Relaxed crystal structures

LiPt2 (Fd-3m), relaxed in r2SCAN:
{"group": "Fd-3m", "origin": 2, "cell": {"a": 7.378}, "sites": [["Li", "8a", 0.125, 0.125, 0.125], ["Pt", "16d", 0.5, 0.5, 0.5]]}

LiPt (R-3m), relaxed in r2SCAN:
{"group": "R-3m", "cell": {"a": 2.738, "c": 12.576}, "sites": [["Pt", "3a", 0, 0, 0], ["Li", "3b", 0, 0, 0.5]]}

LiPt (Fd-3m), relaxed in r2SCAN:
{"group": "Fd-3m", "origin": 2, "cell": {"a": 6.094}, "sites": [["Pt", "8a", 0.125, 0.125, 0.125], ["Li", "8b", 0.375, 0.375, 0.375]]}

Li2Pt (Fm-3m), relaxed in r2SCAN:
{"group": "Fm-3m", "cell": {"a": 5.89}, "sites": [["Pt", "4a", 0, 0, 0], ["Li", "8c", 0.25, 0.25, 0.25]]}

Li2Pt (P63/mmc), relaxed in r2SCAN:
{"group": "P6_3/mmc", "cell": {"a": 4.272, "c": 5.084}, "sites": [["Li", "2a", 0, 0, 0], ["Pt", "2c", "1/3", "2/3", 0.25], ["Li", "2d", "1/3", "2/3", 0.75]]}

Li3Pt2 (R-3m), relaxed in r2SCAN:
{"group": "R-3m", "cell": {"a": 4.4, "c": 12.841}, "sites": [["Li", "3a", 0, 0, 0], ["Li", "6c", 0, 0, 0.4025], ["Pt", "6c", 0, 0, 0.189]]}
